Relaxed structures from a DFT study of these cases:
- GdScO3 (Pnma)
- perovskite GdScO3; stress-free
- ilmenite-type GdScO3; stress-free
- 4H hexagonal GdScO3; stress-free

They can include metastable forms, forms that only their symmetry keeps from distorting, and reference structures, such as a clean host or a free molecule. Many lattices were held, and may come from another functional. Learned potentials proposed many of the starting structures, and made any amorphous part.

A crystal, started in the perovskite structure (GdScO3), relaxed in PBEsol with the lattice free:
{"group": "Pnma", "cell": {"a": 5.714, "b": 7.884, "c": 5.428}, "sites": [["Gd", "4c", 0.0629, 0.75, 0.5196], ["O", "4c", 0.0516, 0.25, 0.8753], ["O", "8d", 0.1954, 0.0653, 0.307], ["Sc", "4a", 0, 0, 0]]}

A crystal, started in the perovskite structure (GdScO3), relaxed in r2SCAN+rVV10 with the lattice free:
{"group": "Pnma", "cell": {"a": 5.729, "b": 7.898, "c": 5.444}, "sites": [["Gd", "4c", 0.0621, 0.75, 0.5182], ["O", "4c", 0.051, 0.25, 0.8765], ["O", "8d", 0.1945, 0.0642, 0.3083], ["Sc", "4a", 0, 0, 0]]}

A crystal, started in the perovskite structure (GdScO3), relaxed in LDA with the lattice free:
{"group": "Pnma", "cell": {"a": 5.673, "b": 7.796, "c": 5.381}, "sites": [["Gd", "4c", 0.0643, 0.75, 0.5195], ["O", "4c", 0.0506, 0.25, 0.8759], ["O", "8d", 0.1952, 0.0647, 0.3075], ["Sc", "4a", 0, 0, 0]]}

A crystal, started in the ilmenite structure (GdScO3), relaxed in PBEsol with the lattice free:
{"group": "R-3", "cell": {"a": 5.55, "c": 14.683}, "sites": [["Gd", "6c", 0, 0, 0.1355], ["O", "18f", 0.0263, 0.7203, 0.2532], ["Sc", "6c", 0, 0, 0.3516]]}

A crystal, started in the ilmenite structure (GdScO3), loosely relaxed in r2SCAN+rVV10 with the lattice free:
{"group": "R-3", "cell": {"a": 5.563, "c": 14.742}, "sites": [["Gd", "6c", 0, 0, 0.1353], ["O", "18f", 0.026, 0.7193, 0.2534], ["Sc", "6c", 0, 0, 0.3514]]}

A crystal, started in the ilmenite structure (GdScO3), loosely relaxed in LDA with the lattice free:
{"group": "R-3", "cell": {"a": 5.506, "c": 14.53}, "sites": [["Gd", "6c", 0, 0, 0.1351], ["O", "18f", 0.0275, 0.6392, 0.9198], ["Sc", "6c", 0, 0, 0.3516]]}

A crystal, started in the hexagonal perovskite structure (GdScO3), relaxed in PBEsol with the lattice free:
{"group": "P31c", "cell": {"a": 5.55, "c": 9.971}, "sites": [["Gd", "2a", 0, 0, 0.091], ["Gd", "2b", "1/3", "2/3", 0.7995], ["O", "6c", 0.0188, 0.3767, 0.9772], ["O", "6c", 0.0602, 0.7005, 0.2303], ["Sc", "2b", "1/3", "2/3", 0.1026], ["Sc", "2b", "1/3", "2/3", 0.3898]]}

A crystal, started in the hexagonal perovskite structure (GdScO3), loosely relaxed in r2SCAN+rVV10 with the lattice free:
{"group": "P31c", "cell": {"a": 5.566, "c": 9.988}, "sites": [["Gd", "2a", 0, 0, 0.0906], ["Gd", "2b", "1/3", "2/3", 0.7986], ["O", "6c", 0.018, 0.3768, 0.9778], ["O", "6c", 0.0603, 0.7004, 0.2304], ["Sc", "2b", "1/3", "2/3", 0.1023], ["Sc", "2b", "1/3", "2/3", 0.3895]]}

A crystal, started in the hexagonal perovskite structure (GdScO3), loosely relaxed in LDA with the lattice free:
{"group": "P31c", "cell": {"a": 5.505, "c": 9.863}, "sites": [["Gd", "2a", 0, 0, 0.0902], ["Gd", "2b", "1/3", "2/3", 0.7989], ["O", "6c", 0.0191, 0.3775, 0.9772], ["O", "6c", 0.0618, 0.7026, 0.231], ["Sc", "2b", "1/3", "2/3", 0.1025], ["Sc", "2b", "1/3", "2/3", 0.3893]]}
